Relaxed structures from a DFT study of As on Ga's site at the Ga core of the 90° Shockley partial in GaAs (F-43m)

They can include metastable forms and reference structures, such as a clean host or a free molecule. Learned potentials proposed many of the starting structures, and made any amorphous part.

The defect in the dipole's cell (As289Ga287, charge +1, net moment 1 μB), relaxed in r2SCAN:
576
Lattice="19.6274 -19.6999 0.0151 21.968 19.6999 -0.0305 0 0 16.0337" pbc="T T T"
Ga 22.713 -15.988 0.015
As 22.622 -13.535 0.006
Ga 17.998 -12.706 0.009
Ga 24.906 -12.686 0.006
As 10.979 -10.248 0.014
As 17.968 -10.247 0.007
As 24.881 -10.243 0.001
Ga 20.288 -9.433 0.007
As 20.324 -6.975 0.008
As 27.2 -6.992 0.002
Ga 22.642 -6.157 0.005
Ga 29.503 -6.203 0.021
Ga 8.595 -6.116 0.005
Ga 15.703 -6.138 0.001
As 8.507 -3.651 0
As 15.832 -3.682 -0.003
As 22.764 -3.696 0.004
As 29.558 -3.746 0.012
Ga 3.816 -2.862 0.001
Ga 18.193 -2.867 0.004
Ga 25.082 -2.866 -0.005
As 3.493 -0.404 0.023
As 18.533 -0.423 0.006
As 35.443 2.829 -0.002
As 7.649 2.896 0.018
As 21.146 2.87 0
As 14.379 3.004 0.015
Ga 23.476 3.708 -0.005
Ga 37.753 3.715 -0.019
Ga 16.661 3.756 0.013
As 30.601 6.106 0.026
As 16.719 6.191 0.012
As 23.585 6.163 -0.002
Ga 12.151 6.993 -0.009
Ga 19.013 6.995 0.001
Ga 25.913 6.977 -0.001
Ga 32.937 6.961 -0.006
As 12.137 9.419 -0.006
As 19.028 9.441 0.003
As 25.948 9.44 -0.006
Ga 14.435 10.211 0.03
Ga 21.325 10.269 -0.008
Ga 28.273 10.262 0.003
As 21.284 12.724 -0.015
As 28.247 12.73 -0.014
Ga 16.688 13.467 -0.011
Ga 23.587 13.548 -0.02
Ga 18.846 16.8 -0.027
Ga 7.925 0.433 0.092
Ga 30.585 3.62 0.082
As 14.404 12.648 0.069
Ga 31.867 -3.017 0.213
Ga 13.896 0.623 0.287
As 32.422 -0.627 0.718
Ga 11.668 0.623 1.356
As 34.716 -0.615 1.735
Ga 12.18 -6.055 1.944
As 12.25 -3.572 1.862
As 28.786 -0.476 1.949
Ga 24.326 0.425 1.934
As 10.982 2.941 1.923
As 16.98 -16.814 2.003
Ga 19.283 -15.982 2.009
As 19.169 -13.531 2.008
As 26.047 -13.5 1.999
Ga 14.469 -12.74 2.012
Ga 21.473 -12.711 2.01
As 14.465 -10.258 2.006
As 21.438 -10.259 2.008
As 28.306 -10.249 1.998
Ga 30.617 -9.504 2.008
Ga 9.815 -9.388 2.022
Ga 16.8 -9.43 2.014
Ga 23.741 -9.438 2.01
As 30.605 -7.079 2.011
As 16.84 -6.962 2.02
As 23.769 -6.986 2.008
As 9.828 -6.894 2.006
Ga 19.178 -6.152 2.014
Ga 26.072 -6.176 2.004
As 5.023 -3.67 2.014
As 19.305 -3.692 2.021
As 26.164 -3.72 2
Ga 35.102 -3.033 2.003
Ga 21.644 -2.862 2.006
Ga 28.467 -2.934 2.013
Ga 14.694 -2.807 1.984
As 21.971 -0.413 1.988
Ga 4.643 0.43 2.044
Ga 17.509 0.413 2.039
Ga 39.276 0.434 1.952
As 4.237 2.877 1.995
As 17.728 2.87 2.015
As 24.638 2.872 1.988
Ga 34.152 3.577 2.003
Ga 20.029 3.7 2.01
Ga 27.009 3.67 1.996
Ga 6.486 3.765 1.988
Ga 13.227 3.831 1.987
As 27.089 6.14 1.997
As 34.099 6.078 1.989
As 13.279 6.246 2.013
As 20.133 6.155 2.006
Ga 29.435 6.945 2.036
Ga 8.703 7.024 1.964
Ga 15.584 6.99 2.017
Ga 22.44 6.988 2.003
As 15.585 9.424 2.029
As 22.474 9.446 1.999
As 29.462 9.433 2.008
Ga 17.875 10.244 2.008
Ga 24.787 10.272 1.997
As 17.833 12.691 2.004
As 24.76 12.733 1.989
Ga 20.118 13.526 1.991
Ga 27.077 13.567 1.994
As 20.005 15.98 1.975
Ga 22.285 16.819 1.968
As 21.97 19.277 1.953
Ga 32.889 -6.3 2.116
Ga 7.342 -2.798 2.052
As 15.218 -0.398 2.072
As 31.707 2.772 2.134
As 32.851 -3.87 2.237
As 7.021 -0.344 2.197
Ga 31.03 0.397 2.45
As 11.768 -0.365 3.662
Ga 11.19 -2.754 3.916
As 38.07 -0.429 3.892
Ga 27.642 0.404 3.904
Ga 35.687 0.418 3.867
Ga 9.86 3.813 3.944
As 20.434 -16.822 4.011
Ga 22.723 -15.991 4.017
As 15.674 -13.539 4.01
As 22.616 -13.543 4.014
Ga 17.997 -12.715 4.011
Ga 24.905 -12.719 4.017
As 10.98 -10.26 4.019
As 17.97 -10.257 4.012
As 24.865 -10.276 4.014
Ga 27.158 -9.474 4.006
Ga 13.303 -9.387 4.003
Ga 20.29 -9.44 4.013
As 20.327 -6.983 4.014
As 27.157 -7.043 4.01
As 13.324 -6.898 3.984
Ga 29.466 -6.334 4.014
Ga 22.642 -6.162 4.014
Ga 15.681 -6.109 4.022
Ga 8.671 -6.007 4.017
As 29.458 -3.919 4.002
As 36.233 -3.767 4.026
As 22.76 -3.705 4.008
As 15.78 -3.642 4.036
As 8.699 -3.498 4.015
Ga 3.777 -2.88 4.005
Ga 25.073 -2.879 4.002
Ga 18.163 -2.849 4.023
As 3.431 -0.424 3.985
As 25.343 -0.425 3.976
Ga 1.115 0.423 3.975
Ga 20.875 0.419 4.028
As 28.148 2.828 4.023
As 14.294 2.87 3.969
As 21.159 2.87 4.009
As 35.413 2.86 3.99
As 7.58 2.999 4
Ga 16.589 3.686 4.01
Ga 23.49 3.702 3.998
Ga 37.75 3.703 3.971
As 16.686 6.14 4.018
As 9.85 6.24 3.953
As 23.598 6.164 4.001
Ga 32.938 6.947 4.002
Ga 12.141 7.023 4.013
Ga 18.985 6.962 4.009
Ga 25.927 6.987 3.999
As 12.131 9.447 4.015
As 19.012 9.414 4.007
As 25.969 9.457 3.996
Ga 14.441 10.197 4.041
Ga 21.309 10.25 4.003
Ga 28.299 10.299 4.004
As 21.269 12.706 3.995
As 28.305 12.784 3.991
Ga 16.687 13.483 4.016
Ga 23.569 13.53 3.989
As 23.45 15.985 3.976
Ga 18.847 16.819 3.971
As 18.524 -0.406 4.085
Ga 14.068 0.397 4.063
Ga 30.568 3.612 4.129
As 30.595 6.099 4.068
As 14.421 12.625 4.079
Ga 31.666 -3.043 4.241
Ga 8.081 0.61 4.271
As 31.15 -0.64 4.768
Ga 10.31 0.601 5.338
As 28.848 -0.624 5.762
As 34.775 -0.479 5.918
Ga 39.228 0.421 5.908
As 10.947 2.922 5.916
As 21.945 19.28 5.931
As 16.952 -16.823 6.008
Ga 19.263 -15.993 6.012
As 19.158 -13.539 6.018
As 26.046 -13.508 6.032
Ga 14.506 -12.698 6.015
Ga 21.466 -12.721 6.019
As 21.43 -10.268 6.021
As 28.308 -10.259 6.008
As 14.482 -10.23 6.005
Ga 23.735 -9.458 6.023
Ga 30.61 -9.482 6.034
Ga 9.816 -9.396 6.023
Ga 16.815 -9.421 6.015
As 30.602 -7.054 6.041
As 16.853 -6.962 6.013
As 23.756 -7.006 6.022
As 9.827 -6.904 6.018
Ga 19.187 -6.151 6.017
Ga 26.058 -6.207 6.017
Ga 12.173 -6.053 6.007
As 26.125 -3.76 6.015
As 4.991 -3.707 5.998
As 19.316 -3.697 6.015
As 12.227 -3.566 6.007
Ga 28.423 -3.029 5.987
Ga 21.653 -2.867 6.014
Ga 35.076 -2.943 6.013
Ga 7.296 -2.821 5.989
As 6.732 -0.413 6.034
As 21.984 -0.42 6.025
Ga 4.454 0.413 6.021
Ga 24.303 0.436 6.002
As 4.229 2.876 6.005
As 17.7 2.864 6.019
As 24.621 2.881 6.011
Ga 13.238 3.715 5.979
Ga 20.018 3.686 6.009
Ga 26.976 3.698 6.001
Ga 34.232 3.693 6.033
Ga 6.492 3.755 6.021
As 20.125 6.145 6.012
As 13.26 6.163 5.998
As 27.077 6.158 6.011
As 34.153 6.156 6.006
Ga 8.708 7.006 5.971
Ga 15.558 6.959 6.022
Ga 22.436 6.974 6.004
Ga 29.42 6.972 6.044
As 15.574 9.4 6.041
As 22.468 9.432 6.004
As 29.456 9.449 6.016
Ga 17.868 10.219 6.012
Ga 24.782 10.253 6
As 17.835 12.665 6.008
As 24.746 12.712 5.992
Ga 20.111 13.526 5.997
Ga 27.06 13.539 5.987
As 19.996 15.983 5.981
Ga 22.275 16.821 5.976
Ga 32.898 -6.291 6.093
Ga 14.64 -2.781 6.061
Ga 17.328 0.42 6.082
As 31.907 2.825 6.148
As 32.865 -3.857 6.17
As 14.933 -0.333 6.214
Ga 32.549 0.443 6.455
As 10.181 -0.39 7.646
Ga 10.812 -2.775 7.91
As 25.505 -0.423 7.941
Ga 27.897 0.417 7.898
Ga 35.924 0.391 7.876
Ga 9.871 3.777 7.925
As 20.421 -16.825 8.017
Ga 22.711 -15.994 8.013
As 15.676 -13.529 8.023
As 22.62 -13.541 8.024
Ga 17.997 -12.707 8.024
Ga 24.913 -12.714 8.038
As 24.884 -10.263 8.031
As 10.979 -10.249 8.032
As 17.967 -10.247 8.024
Ga 13.311 -9.41 8.014
Ga 20.287 -9.433 8.024
Ga 27.181 -9.445 8.013
As 20.323 -6.975 8.026
As 27.199 -6.997 8.022
As 13.351 -6.935 7.993
Ga 22.642 -6.157 8.024
Ga 29.502 -6.205 8.039
Ga 8.591 -6.123 8.019
Ga 15.702 -6.137 8.02
As 36.223 -3.795 8.001
As 8.501 -3.667 8.005
As 15.829 -3.681 8.018
As 22.764 -3.697 8.022
As 29.559 -3.748 8.03
Ga 3.791 -2.88 8.008
Ga 18.19 -2.868 8.023
Ga 25.082 -2.865 8.013
As 3.382 -0.435 8.025
As 18.526 -0.423 8.032
As 38.219 -0.436 7.953
Ga 1.058 0.414 8
Ga 7.877 0.373 8.015
Ga 20.85 0.42 8.009
As 35.441 2.828 8.015
As 7.64 2.853 7.984
As 21.143 2.868 8.018
As 28.185 2.856 7.982
As 14.36 2.995 8.017
Ga 16.645 3.748 8.023
Ga 23.474 3.706 8.012
Ga 37.751 3.714 7.998
As 30.601 6.106 8.043
As 9.842 6.206 7.967
As 16.711 6.183 8.027
As 23.583 6.16 8.014
Ga 12.141 6.981 7.997
Ga 19.005 6.988 8.017
Ga 25.912 6.974 8.016
Ga 32.937 6.961 8.011
As 12.133 9.41 8.008
As 19.021 9.434 8.02
As 25.945 9.434 8.01
Ga 14.43 10.204 8.045
Ga 21.317 10.26 8.008
Ga 28.27 10.257 8.02
As 21.273 12.714 8.002
As 28.242 12.722 8.001
Ga 16.685 13.463 8.006
Ga 23.574 13.535 7.995
As 23.457 15.99 7.981
Ga 18.843 16.799 7.989
Ga 30.585 3.62 8.099
As 14.401 12.643 8.085
Ga 31.869 -3.018 8.23
Ga 13.883 0.615 8.3
As 32.426 -0.627 8.736
Ga 11.625 0.62 9.322
As 34.719 -0.617 9.753
As 12.234 -3.551 9.875
As 10.982 2.944 9.909
As 16.976 -16.815 10.021
Ga 19.278 -15.982 10.023
As 26.061 -13.573 10.033
As 19.166 -13.531 10.025
Ga 14.469 -12.741 10.029
Ga 21.469 -12.711 10.022
As 14.464 -10.258 10.023
As 21.438 -10.259 10.024
As 28.303 -10.272 10.013
Ga 30.613 -9.516 10.022
Ga 9.816 -9.388 10.04
Ga 16.799 -9.431 10.031
Ga 23.742 -9.442 10.028
As 30.602 -7.088 10.027
As 16.839 -6.963 10.037
As 23.77 -6.989 10.026
As 9.828 -6.894 10.021
Ga 19.177 -6.152 10.032
Ga 26.072 -6.178 10.021
Ga 12.175 -6.04 9.963
As 5 -3.685 10.024
As 19.305 -3.692 10.038
As 26.165 -3.721 10.017
Ga 35.101 -3.037 10.021
Ga 21.643 -2.861 10.022
Ga 28.468 -2.935 10.03
Ga 7.313 -2.812 10.027
Ga 14.683 -2.808 10.002
As 28.788 -0.477 9.965
As 21.971 -0.413 10.007
Ga 4.538 0.411 10.003
Ga 24.326 0.425 9.952
Ga 39.261 0.432 9.978
As 4.217 2.861 10.005
As 17.718 2.868 10.028
As 24.638 2.872 10.006
Ga 34.152 3.576 10.02
Ga 6.496 3.664 9.971
Ga 20.023 3.697 10.025
Ga 27.009 3.67 10.014
Ga 13.228 3.83 9.993
As 27.088 6.14 10.015
As 34.099 6.077 10.007
As 13.275 6.244 10.023
As 20.129 6.151 10.022
Ga 8.701 6.997 9.967
Ga 15.582 6.988 10.032
Ga 22.436 6.984 10.019
As 15.582 9.421 10.045
As 22.469 9.441 10.015
As 29.462 9.433 10.025
Ga 17.872 10.241 10.025
Ga 24.783 10.265 10.013
As 17.829 12.687 10.022
As 24.751 12.724 10.003
Ga 20.113 13.523 10.009
Ga 27.066 13.556 10.006
As 19.999 15.976 9.994
Ga 22.277 16.815 9.986
As 21.947 19.273 9.984
Ga 32.887 -6.306 10.132
As 6.88 -0.379 10.079
As 15.189 -0.397 10.1
Ga 17.488 0.413 10.064
Ga 29.436 6.945 10.053
As 31.707 2.772 10.151
As 32.85 -3.874 10.254
Ga 31.031 0.397 10.467
As 11.689 -0.332 11.687
Ga 11.176 -2.74 11.934
As 38.069 -0.429 11.922
Ga 27.644 0.404 11.919
Ga 35.685 0.416 11.891
Ga 9.921 3.804 11.946
As 20.433 -16.822 12.026
Ga 22.717 -15.98 12.021
As 15.673 -13.54 12.027
As 22.613 -13.537 12.028
Ga 17.995 -12.715 12.028
Ga 24.91 -12.736 12.025
As 10.98 -10.258 12.037
As 17.969 -10.258 12.029
As 24.869 -10.289 12.028
Ga 27.16 -9.483 12.019
Ga 13.303 -9.385 12.019
Ga 20.288 -9.44 12.029
As 20.327 -6.984 12.029
As 27.157 -7.05 12.025
As 13.323 -6.894 11.998
Ga 29.465 -6.337 12.03
Ga 22.641 -6.159 12.027
Ga 15.681 -6.108 12.039
Ga 8.667 -6.008 12.027
As 29.457 -3.922 12.018
As 36.232 -3.768 12.045
As 22.76 -3.703 12.023
As 8.692 -3.49 11.997
Ga 3.778 -2.882 12.021
Ga 25.073 -2.878 12.017
Ga 18.162 -2.849 12.039
As 3.423 -0.428 12.002
As 25.346 -0.425 11.992
Ga 1.107 0.423 11.998
Ga 20.872 0.42 12.044
As 28.149 2.828 12.04
As 14.289 2.877 11.985
As 21.157 2.871 12.024
As 35.412 2.859 12.008
Ga 16.591 3.687 12.026
Ga 23.489 3.703 12.014
Ga 37.749 3.702 11.988
As 16.685 6.141 12.034
As 9.847 6.23 11.97
As 23.597 6.164 12.017
Ga 32.939 6.947 12.02
Ga 12.146 7.016 12.027
Ga 18.986 6.962 12.025
Ga 25.927 6.988 12.016
As 12.128 9.441 12.032
As 19.013 9.414 12.024
As 25.969 9.458 12.013
Ga 21.31 10.25 12.02
Ga 28.299 10.299 12.021
As 21.27 12.706 12.013
As 28.302 12.786 12.004
Ga 16.686 13.481 12.034
Ga 23.57 13.53 12.005
As 23.45 15.985 11.993
Ga 18.846 16.818 11.991
As 15.778 -3.641 12.051
As 18.519 -0.406 12.1
Ga 14.024 0.408 12.081
As 7.627 2.972 12.073
Ga 30.568 3.612 12.146
As 30.595 6.099 12.085
Ga 14.44 10.193 12.057
As 14.419 12.622 12.096
Ga 31.666 -3.046 12.258
As 8.203 0.6 12.343
As 31.15 -0.641 12.784
Ga 10.487 0.672 13.553
As 28.849 -0.625 13.778
As 34.771 -0.48 13.939
Ga 39.241 0.422 13.936
As 16.956 -16.822 14.026
Ga 19.267 -15.992 14.03
As 19.157 -13.538 14.035
As 26.053 -13.514 14.043
Ga 14.506 -12.698 14.031
Ga 21.463 -12.72 14.037
As 21.429 -10.267 14.036
As 28.309 -10.261 14.024
As 14.483 -10.231 14.02
Ga 23.733 -9.452 14.029
Ga 9.815 -9.391 14.039
Ga 16.815 -9.422 14.031
As 16.854 -6.963 14.028
As 23.755 -7.001 14.032
As 9.825 -6.896 14.033
Ga 19.188 -6.152 14.032
Ga 26.058 -6.207 14.03
Ga 12.173 -6.054 14.021
As 26.125 -3.76 14.029
As 5.014 -3.675 14.017
As 19.317 -3.697 14.029
As 12.228 -3.562 14.017
Ga 28.423 -3.03 14.002
Ga 21.653 -2.867 14.029
Ga 35.075 -2.943 14.031
Ga 7.341 -2.826 13.984
As 21.987 -0.42 14.038
Ga 24.305 0.437 14.016
Ga 4.474 0.459 13.998
As 4.224 2.903 14.018
As 17.701 2.867 14.037
As 24.621 2.882 14.026
As 10.983 3.007 13.968
Ga 13.293 3.749 14.011
Ga 20.02 3.689 14.026
Ga 26.977 3.699 14.017
Ga 34.232 3.693 14.05
As 20.128 6.149 14.029
As 13.273 6.187 14.021
As 27.078 6.16 14.028
As 34.153 6.156 14.023
Ga 8.714 7.004 13.994
Ga 15.573 6.973 14.041
Ga 22.439 6.98 14.021
As 22.474 9.44 14.021
As 29.456 9.451 14.033
Ga 17.875 10.226 14.029
Ga 24.789 10.264 14.017
As 17.84 12.671 14.026
As 24.759 12.728 14.008
Ga 20.117 13.531 14.015
Ga 27.077 13.558 14.005
As 20.003 15.989 13.999
Ga 22.285 16.827 13.996
As 21.967 19.286 13.968
Ga 30.611 -9.483 14.052
As 30.602 -7.055 14.058
Ga 32.897 -6.291 14.11
Ga 14.643 -2.777 14.076
As 6.803 -0.358 14.095
Ga 17.323 0.423 14.095
Ga 6.49 3.749 14.095
Ga 29.42 6.973 14.061
As 15.58 9.411 14.059
As 32.864 -3.858 14.188
As 14.921 -0.326 14.223
As 31.906 2.825 14.165
Ga 32.545 0.442 14.472
As 10.202 -0.404 15.742
Ga 10.834 -2.808 15.939
Ga 27.897 0.417 15.914
Ga 35.923 0.393 15.894
As 20.429 -16.824 16.034
As 15.677 -13.528 16.039
Ga 13.313 -9.413 16.028
Ga 27.182 -9.438 16.028
As 13.353 -6.94 16.005
As 36.225 -3.792 16.018
As 25.505 -0.423 15.957
As 38.219 -0.435 15.971
Ga 1.126 0.42 16.021
Ga 20.855 0.421 16.021
As 28.185 2.856 15.998
Ga 9.886 3.809 15.99
As 9.847 6.23 15.999
As 23.478 16.006 15.999
